Relaxed point defects in LuPd3Sc4RhCu (P4/nmm)

Each is one defect in a periodic cell, named by the atoms that it adds and removes. Nearby atoms may have rearranged, and its site needn't be the most stable one. Unless it was free, the lattice is the bulk crystal's, which may come from another functional.

One interstitial H atom (Cu8HLu8Pd24Rh8Sc32), relaxed in r2SCAN with the lattice free:
81
Lattice="6.5967 0 0 6.5967 6.5967 0 -16.4917 -16.4917 33.0556" pbc="T T T"
Lu 0.836 0.82 1.327
Lu 4.114 0.82 1.327
Lu 4.138 4.119 1.409
Lu 7.409 4.119 1.409
Pd 2.475 -0.829 3.167
Pd 5.773 -0.82 3.196
Pd 2.475 2.469 3.167
Pd 5.773 2.461 3.196
Sc 0.83 0.82 4.755
Sc 4.12 0.82 4.755
Sc 4.121 4.119 4.782
Sc 7.426 4.119 4.782
Pd 2.475 -0.823 6.427
Pd 5.773 -0.821 6.431
Pd 2.475 2.464 6.427
Pd 5.773 2.461 6.431
Sc -2.473 -2.478 8.032
Sc 0.826 -2.478 8.032
Sc 0.827 0.82 8.036
Sc 4.123 0.82 8.036
Pd -4.122 -4.126 9.669
Pd -0.823 -4.127 9.666
Pd -0.823 -0.829 9.666
Pd 2.475 -0.83 9.669
Sc -2.472 -2.478 11.328
Sc 0.826 -2.478 11.328
Sc 0.826 0.82 11.331
Sc 4.124 0.82 11.331
Rh -4.122 -4.127 12.877
Rh -0.823 -4.127 12.876
Rh -0.823 -0.829 12.876
Rh 2.475 -0.829 12.877
Sc -5.771 -5.776 14.425
Sc -2.472 -5.776 14.425
Sc -2.472 -2.478 14.423
Sc 0.826 -2.478 14.423
Cu -7.42 -7.426 15.936
Cu -4.122 -7.427 15.935
Cu -4.122 -4.126 15.935
Cu -0.823 -4.126 15.936
Cu -5.77 -5.776 17.111
Cu -2.473 -5.776 17.111
Cu -2.473 -2.478 17.112
Cu 0.827 -2.478 17.112
Sc -7.42 -7.425 18.622
Sc -4.122 -7.425 18.624
Sc -4.122 -4.127 18.624
Sc -0.823 -4.127 18.622
Rh -9.069 -9.075 20.17
Rh -5.771 -9.075 20.17
Rh -5.771 -5.776 20.172
Rh -2.472 -5.776 20.172
Sc -10.718 -10.724 21.72
Sc -7.42 -10.724 21.717
Sc -7.42 -7.426 21.717
Sc -4.122 -7.426 21.72
Pd -9.071 -9.075 23.378
Pd -5.769 -9.075 23.378
Pd -5.77 -5.776 23.382
Pd -2.473 -5.776 23.382
Sc -10.718 -10.724 25.015
Sc -7.42 -10.723 25.011
Sc -7.42 -7.426 25.011
Sc -4.122 -7.426 25.015
Pd -9.061 -12.373 26.616
Pd -5.779 -12.373 26.616
Pd -9.063 -9.075 26.62
Pd -5.777 -9.075 26.62
Sc -14.017 -14.027 28.292
Sc -10.718 -14.025 28.265
Sc -10.718 -10.721 28.265
Sc -7.42 -10.719 28.292
Pd -9.06 -12.373 29.852
Pd -5.78 -12.373 29.852
Pd -9.069 -9.075 29.881
Pd -5.771 -9.075 29.881
Lu -10.718 -14.008 31.638
Lu -10.718 -10.738 31.638
Lu -14.017 -14.032 31.72
Lu -7.42 -10.714 31.72
H -14.017 -15.671 33.051
